Relaxed crystal structures

KCd(CO3)F (P-6c2), relaxed in HSE06:
{"group": "P-6c2", "cell": {"a": 5.181, "c": 8.949}, "sites": [["K", "2a", 0, 0, 0], ["Cd", "2d", "1/3", "2/3", 0.25], ["C", "2f", "2/3", "1/3", 0.25], ["O", "6k", 0.3932, 0.126, 0.25], ["F", "2c", "1/3", "2/3", 0]]}

KCa(CO3)F (P-6m2), relaxed in HSE06:
{"group": "P-6m2", "cell": {"a": 5.113, "c": 4.472}, "sites": [["K", "1a", 0, 0, 0], ["Ca", "1d", "1/3", "2/3", 0.5], ["C", "1f", "2/3", "1/3", 0.5], ["O", "3k", 0.8111, 0.1889, 0.5], ["F", "1c", "1/3", "2/3", 0]]}

KMg(CO3)F (P-6c2), relaxed in HSE06:
{"group": "P-6c2", "cell": {"a": 5.157, "c": 7.994}, "sites": [["K", "2a", 0, 0, 0], ["Mg", "2d", "1/3", "2/3", 0.25], ["C", "2f", "2/3", "1/3", 0.25], ["O", "6k", 0.4129, 0.0915, 0.25], ["F", "2c", "1/3", "2/3", 0]]}

BaMg(BO3)F (P-6c2), relaxed in HSE06:
{"group": "P-6c2", "cell": {"a": 5.16, "c": 8.207}, "sites": [["Ba", "2a", 0, 0, 0], ["Mg", "2d", "1/3", "2/3", 0.25], ["B", "2f", "2/3", "1/3", 0.25], ["O", "6k", 0.3911, 0.0763, 0.25], ["F", "2c", "1/3", "2/3", 0]]}

KBe(CO3)F (P3c1), relaxed in HSE06:
{"group": "P3c1", "cell": {"a": 4.55, "c": 9.954}, "sites": [["K", "2a", 0, 0, 0], ["Be", "2b", "1/3", "2/3", 0.2708], ["C", "2c", "2/3", "1/3", 0.222], ["O", "6d", 0.4045, 0.0377, 0.2203], ["F", "2b", "1/3", "2/3", 0.4254]]}

KLiPO3F (P63), relaxed in HSE06:
{"group": "P6_3", "cell": {"a": 5.319, "c": 8.447}, "sites": [["K", "2a", 0, 0, 0], ["Li", "2b", "1/3", "2/3", 0.2059], ["P", "2b", "2/3", "1/3", 0.2733], ["O", "6c", 0.4, 0.0485, 0.2354], ["F", "2b", "2/3", "1/3", 0.4667]]}

LiBe(CO3)F (R3), relaxed in HSE06:
{"group": "R3", "cell": {"a": 4.519, "c": 14.172}, "sites": [["Li", "3a", 0, 0, 0.9324], ["Be", "3a", 0, 0, 0.7019], ["C", "3a", 0, 0, 0.3284], ["O", "9b", 0.598, 0.9635, -0.0064], ["F", "3a", 0, 0, 0.8074]]}

LiBe(CO3)F (P31c), relaxed in HSE06:
{"group": "P31c", "cell": {"a": 4.519, "c": 9.453}, "sites": [["Li", "2b", "1/3", "2/3", 0.408], ["Be", "2b", "1/3", "2/3", 0.0623], ["C", "2a", 0, 0, 0.0021], ["O", "6c", 0.2647, 0.2968, -0.0001], ["F", "2b", "1/3", "2/3", 0.2205]]}

LiBe(CO3)F (Cc), relaxed in HSE06:
{"group": "Cc", "cell": {"a": 7.325, "b": 5.544, "c": 8.517, "beta": 117.21}, "sites": [["Li", "4a", 0.943, 0.5441, 0.687], ["Be", "4a", 0.1585, 0.1028, 0.8231], ["C", "4a", 0.0374, 0.7973, -0.0155], ["O", "4a", 0.8991, 0.6518, 0.9764], ["O", "4a", 0.0637, 0.8403, 0.8482], ["O", "4a", 0.1578, 0.8983, 0.1306], ["F", "4a", 1.0325, 0.301, 0.841]]}

RbMg(CO3)F (P-6c2), relaxed in HSE06:
{"group": "P-6c2", "cell": {"a": 5.298, "c": 8.1}, "sites": [["Rb", "2a", 0, 0, 0], ["Mg", "2d", "1/3", "2/3", 0.25], ["C", "2f", "2/3", "1/3", 0.25], ["O", "6k", 0.4335, 0.0847, 0.25], ["F", "2c", "1/3", "2/3", 0]]}

LiBe(CO3)F (P63), relaxed in HSE06:
{"group": "P6_3", "cell": {"a": 4.519, "c": 9.453}, "sites": [["Li", "2b", "1/3", "2/3", 0.408], ["Be", "2b", "1/3", "2/3", 0.0623], ["C", "2a", 0, 0, 0.0021], ["O", "6c", 0.2647, 0.2968, -0.0001], ["F", "2b", "1/3", "2/3", 0.2205]]}

LiBe(CO3)F (Cc), relaxed in HSE06:
{"group": "Cc", "cell": {"a": 4.496, "b": 9.45, "c": 7.742, "beta": 89.71}, "sites": [["Li", "4a", 0, 0.1476, 0.675], ["Be", "4a", 0.4978, 0.3175, 0.7994], ["C", "4a", -0.0126, 0.2821, -0.0162], ["O", "4a", 0.7047, 0.2831, 0.9684], ["O", "4a", 0.1507, 0.2788, 0.8495], ["O", "4a", 0.1002, 0.2838, 0.1351], ["F", "4a", 0.5194, 0.4701, 0.7489]]}
